Relaxed surfaces of SbAs3Sc4 (Pm-3m)

Miller indices refer to the conventional cell with roughly a = 5.6 Å. A slab's termination, or an adsorbate's site, needn't be the most stable one. Unless it was free, the lattice is the bulk crystal's, which may come from another functional.

A (100) slab (9 As, 3 Sb and 12 Sc atoms), relaxed in r2SCAN+rVV10 with the first 8 atoms held:
24
Lattice="5.5706 0 0 0 5.5706 0 0 0 28.8264" pbc="T T F"
Sb 0 0 13.021
Sc 2.785 0 13.021
Sc 0 2.785 13.021
As 2.785 2.785 13.021
Sc 0 0 15.806
As 2.785 0 15.806
As 0 2.785 15.806
Sc 2.785 2.785 15.806
Sb 0 0 7.074
As 2.785 2.785 7.525
Sc 2.785 0 7.641
Sc 0 2.785 7.641
Sc 0 0 10.156
As 2.785 0 10.283
As 0 2.785 10.283
Sc 2.785 2.785 10.253
Sb 0 0 18.616
Sc 2.785 0 18.586
Sc 0 2.785 18.586
As 2.785 2.785 18.551
Sc 2.785 2.785 21.197
Sc 0 0 21.403
As 2.785 0 21.42
As 0 2.785 21.42
